Relaxed structures: R-3c InF3(01-12) on C2/m Sb2AsS2(20-1)

3 cells of InF3(01-12) on 2 of Sb2AsS2(20-1), with [20-2-1] along [010]; the film is strained by +4.2% and −1.2% in the plane and +0.2% along its normal. The learned potential PET-MAD placed the film on the substrate, for up to three pairs of terminations. DFT then relaxed up to 6 Å on each side of the interface, with the rest of the substrate held and the rest of the film rigid, and the same atoms of each slab alone.

The interface (20 As, 90 F, 30 In, 40 S and 40 Sb atoms), relaxed in r2SCAN+rVV10:
220
Lattice="-7.8869 0 0 -1.9717 -11.4368 0 0 0 60.48" pbc="T T F"
Sb -7.893 -8.2 7.456
Sb -3.95 -8.2 7.456
S -5.915 -11.092 7.635
S -1.972 -11.092 7.635
As -5.921 -6.39 7.654
As -1.978 -6.39 7.654
Sb -5.914 -1.645 7.652
Sb -1.971 -1.645 7.652
S -7.887 -3.494 7.893
S -3.943 -3.494 7.893
S -7.886 -8.929 9.808
S -3.943 -8.929 9.808
Sb -5.916 -10.781 10.047
Sb -1.972 -10.781 10.047
As -5.921 -6.025 10.049
As -1.978 -6.025 10.049
S -5.912 -1.34 10.072
S -1.968 -1.34 10.072
Sb -7.892 -4.206 10.275
Sb -3.949 -4.206 10.275
Sb -5.915 -8.101 12.828
Sb -1.972 -8.101 12.828
S -7.887 -10.997 13.068
S -3.944 -10.997 13.068
As -7.887 -6.279 13.079
As -3.944 -6.279 13.079
Sb -7.887 -1.567 13.086
Sb -3.944 -1.567 13.086
S -5.915 -3.412 13.346
S -1.972 -3.412 13.346
S -5.915 -8.813 15.228
S -1.972 -8.813 15.228
Sb -7.887 -10.658 15.488
Sb -3.944 -10.658 15.488
As -7.887 -5.946 15.495
As -3.944 -5.946 15.495
S -7.887 -1.228 15.506
S -3.944 -1.228 15.506
Sb -5.915 -4.123 15.745
Sb -1.972 -4.123 15.745
Sb -7.887 -7.989 18.263
Sb -3.944 -7.989 18.263
S -5.915 -10.884 18.502
S -1.972 -10.884 18.502
As -5.915 -6.167 18.514
As -1.972 -6.167 18.514
Sb -5.915 -1.454 18.52
Sb -1.972 -1.454 18.52
S -7.887 -3.299 18.78
S -3.944 -3.299 18.78
S -7.887 -8.7 20.662
S -3.944 -8.7 20.662
Sb -5.915 -10.545 20.922
Sb -1.972 -10.545 20.922
As -5.915 -5.833 20.929
As -1.972 -5.833 20.929
S -5.915 -1.115 20.94
S -1.972 -1.115 20.94
Sb -7.887 -4.011 21.18
Sb -3.944 -4.011 21.18
Sb -5.915 -7.876 23.697
Sb -1.972 -7.876 23.697
S -7.887 -10.772 23.937
S -3.944 -10.772 23.937
As -7.887 -6.054 23.948
As -3.944 -6.054 23.948
Sb -7.887 -1.342 23.955
Sb -3.943 -1.342 23.955
S -5.915 -3.187 24.214
S -1.972 -3.187 24.214
S -5.915 -8.588 26.097
S -1.972 -8.588 26.097
Sb -7.887 -10.433 26.357
Sb -3.944 -10.433 26.357
As -7.887 -5.721 26.363
As -3.944 -5.721 26.363
S -7.887 -1.003 26.375
S -3.944 -1.003 26.375
Sb -5.915 -3.898 26.614
Sb -1.972 -3.898 26.614
Sb -7.832 -7.784 29.188
Sb -3.919 -7.795 29.244
S -5.882 -10.661 29.415
As -1.926 -5.989 29.433
As -5.868 -5.949 29.415
Sb -5.93 -1.255 29.394
Sb -2.006 -1.178 29.389
S -1.966 -10.693 29.462
S -7.852 -3.106 29.642
S -3.935 -3.067 29.6
S -7.835 -8.465 31.563
S -3.965 -8.465 31.629
Sb -5.919 -10.076 31.826
As -5.858 -5.646 31.825
As -1.929 -5.614 31.826
S -5.946 -1.021 31.819
S -1.902 -1.037 31.815
Sb -1.97 -10.759 31.921
Sb -7.811 -3.821 32.011
Sb -3.903 -3.806 31.99
F -8.001 -0.855 34.115
F -6.317 -8.905 34.199
F -3.523 -4.903 34.254
F -7.02 -5.886 35.212
F -2.471 -9.633 35.277
F -3.76 -2.002 35.281
F -7.623 -11.084 35.417
F -4.298 -7.249 35.45
F -1.112 -3.473 35.381
In -6.283 -7.785 35.841
In -3.091 -3.93 35.932
In -7.656 -0.111 35.909
In -7.082 -3.964 35.98
In -2.417 -7.735 36.059
In -3.768 -0.106 36.072
F -8.312 -8.133 36.309
F -2.152 -5.762 36.547
F -5.099 -4.256 36.497
F -6.84 -1.975 36.488
F -1.783 -0.465 36.451
F -5.483 -9.601 36.666
F -9.4 -10.803 37.83
F -6.158 -7.03 37.794
F -2.828 -3.171 37.844
F -3.128 -8.276 37.906
F -7.758 -4.434 37.875
F -4.495 -0.659 37.912
F -3.648 -5.626 39.141
F -0.363 -1.808 39.142
F -4.18 -10.828 39.225
F -6.957 -9.442 39.17
F -8.783 -7.016 39.208
F -5.495 -3.189 39.242
In -6.796 -7.452 39.739
In -6.147 -11.267 39.783
In -2.194 -11.266 39.753
In -2.859 -7.454 39.785
In -7.463 -3.642 39.769
In -3.513 -3.641 39.756
F -4.827 -7.926 40.299
F -1.541 -4.113 40.299
F -6.142 -0.301 40.299
F -2.06 -9.284 40.365
F -6.661 -5.472 40.365
F -3.374 -1.659 40.365
F -5.933 -10.438 41.646
F -2.647 -6.626 41.646
F -7.248 -2.814 41.646
F -7.522 -7.867 41.659
F -4.236 -4.054 41.659
F -0.95 -0.242 41.659
F -3.507 -9.02 42.937
F -8.108 -5.208 42.937
F -4.822 -1.396 42.937
F -8.627 -10.368 43.005
F -5.34 -6.555 43.005
F -2.054 -2.743 43.005
In -6.648 -10.852 43.549
In -2.704 -10.85 43.547
In -7.304 -7.037 43.547
In -3.362 -7.04 43.549
In -7.963 -3.227 43.549
In -4.018 -3.225 43.547
F -4.67 -11.323 44.091
F -1.384 -7.511 44.091
F -5.985 -3.699 44.091
F -6.504 -8.869 44.157
F -3.218 -5.057 44.157
F -7.818 -1.245 44.157
F -2.49 -10.024 45.438
F -7.091 -6.211 45.438
F -3.805 -2.399 45.438
F -7.366 -11.264 45.45
F -4.08 -7.452 45.45
F -0.793 -3.64 45.45
F -7.951 -8.605 46.728
F -4.665 -4.793 46.728
F -1.379 -0.981 46.728
F -5.184 -9.953 46.796
F -1.897 -6.141 46.796
F -6.498 -2.328 46.796
In -7.148 -10.435 47.339
In -3.205 -10.437 47.34
In -7.806 -6.625 47.34
In -3.861 -6.623 47.339
In -4.52 -2.813 47.34
In -0.575 -2.81 47.339
F -9.11 -10.872 47.884
F -3.056 -8.448 47.942
F -5.824 -7.06 47.884
F -7.657 -4.636 47.942
F -2.538 -3.248 47.884
F -4.371 -0.823 47.942
F -6.807 -9.576 49.179
F -3.521 -5.763 49.179
F -8.121 -1.951 49.179
F -3.846 -10.827 49.302
F -8.447 -7.015 49.302
F -5.16 -3.203 49.302
F -4.492 -8.28 50.561
F -1.205 -4.468 50.561
F -5.806 -0.656 50.561
F -9.489 -9.79 50.654
F -6.202 -5.978 50.654
F -2.916 -2.166 50.654
In -7.511 -10.121 51.029
In -4.225 -6.309 51.029
In -0.939 -2.496 51.029
In -3.62 -10.122 51.264
In -8.22 -6.31 51.264
In -4.934 -2.497 51.264
F -5.641 -10.62 51.659
F -2.355 -6.807 51.659
F -6.956 -2.995 51.659
F -7.495 -8.245 51.823
F -4.209 -4.433 51.823
F -0.922 -0.621 51.823
F -3.304 -9.28 52.99
F -7.905 -5.468 52.99
F -4.619 -1.656 52.99

The strained slab of R-3c InF3(01-12) alone (90 F and 30 In atoms), relaxed in r2SCAN+rVV10:
120
Lattice="-7.8869 0 0 -1.9717 -11.4368 0 0 0 32" pbc="T T F"
F -6.838 -8.503 6.555
F -3.73 -4.833 6.61
F -7.151 -1.994 7.176
F -2.256 -9.857 7.722
F -3.776 -2.039 7.747
F -4.282 -7.531 7.773
F -7.015 -5.699 7.803
F -7.568 -11.191 7.856
F -1.226 -3.574 7.928
In -6.355 -7.677 8.245
In -3.209 -4.061 8.317
In -7.494 -0.331 8.421
In -2.443 -7.954 8.534
In -7.139 -3.729 8.472
In -3.696 -0.182 8.532
F -1.674 -0.554 8.563
F -5.494 -9.639 8.873
F -8.347 -8.083 8.941
F -2.37 -5.944 8.942
F -5.194 -4.089 9.022
F -7.023 -1.959 9.647
F -6.093 -7.11 10.231
F -2.888 -3.275 10.243
F -9.484 -10.791 10.272
F -7.789 -4.478 10.327
F -4.489 -0.676 10.344
F -3.214 -8.378 10.379
F -4.236 -10.872 11.604
F -6.97 -9.469 11.595
F -3.704 -5.66 11.589
F -8.827 -7.051 11.656
F -5.533 -3.185 11.744
F -0.587 -1.835 11.764
In -6.191 -11.298 12.232
In -2.247 -11.287 12.195
In -6.835 -7.469 12.166
In -2.906 -7.476 12.22
In -3.546 -3.668 12.181
In -7.512 -3.649 12.191
F -4.873 -7.952 12.737
F -1.587 -4.139 12.737
F -6.187 -0.327 12.737
F -2.106 -9.31 12.803
F -6.706 -5.498 12.803
F -3.42 -1.686 12.803
F -5.979 -10.464 14.084
F -7.568 -7.893 14.096
F -2.692 -6.652 14.084
F -4.282 -4.081 14.096
F -7.293 -2.84 14.084
F -0.996 -0.268 14.096
F -8.672 -10.394 15.442
F -3.553 -9.046 15.374
F -5.386 -6.582 15.442
F -8.154 -5.234 15.374
F -2.1 -2.769 15.442
F -4.868 -1.422 15.374
In -6.694 -10.878 15.986
In -2.749 -10.876 15.985
In -7.35 -7.064 15.985
In -3.408 -7.066 15.986
In -8.009 -3.254 15.986
In -4.064 -3.251 15.985
F -4.716 -11.349 16.528
F -1.43 -7.537 16.528
F -6.031 -3.725 16.528
F -6.55 -8.896 16.594
F -3.263 -5.083 16.594
F -7.864 -1.271 16.594
F -7.411 -11.29 17.888
F -2.536 -10.05 17.875
F -4.125 -7.478 17.888
F -7.137 -6.238 17.875
F -0.839 -3.666 17.888
F -3.85 -2.425 17.875
F -5.229 -9.979 19.234
F -7.997 -8.632 19.166
F -1.943 -6.167 19.234
F -4.711 -4.819 19.166
F -6.544 -2.355 19.234
F -1.425 -1.007 19.166
In -7.193 -10.461 19.776
In -3.251 -10.463 19.777
In -7.852 -6.651 19.777
In -3.907 -6.649 19.776
In -4.566 -2.839 19.777
In -0.621 -2.837 19.776
F -9.156 -10.899 20.322
F -5.87 -7.087 20.322
F -2.583 -3.274 20.322
F -3.102 -8.474 20.38
F -7.703 -4.662 20.38
F -4.416 -0.85 20.38
F -6.852 -9.602 21.616
F -3.566 -5.79 21.616
F -8.167 -1.978 21.616
F -3.892 -10.854 21.739
F -8.492 -7.041 21.739
F -5.206 -3.229 21.739
F -4.537 -8.307 22.998
F -1.251 -4.494 22.998
F -5.852 -0.682 22.998
F -9.534 -9.816 23.091
F -6.248 -6.004 23.091
F -2.962 -2.192 23.091
In -7.557 -10.147 23.466
In -4.271 -6.335 23.466
In -0.984 -2.522 23.466
In -3.665 -10.148 23.701
In -8.266 -6.336 23.701
In -4.98 -2.524 23.701
F -5.687 -10.646 24.097
F -2.401 -6.834 24.097
F -7.001 -3.021 24.097
F -7.54 -8.271 24.26
F -4.254 -4.459 24.26
F -0.968 -0.647 24.26
F -3.35 -9.307 25.428
F -7.951 -5.494 25.428
F -4.665 -1.682 25.428
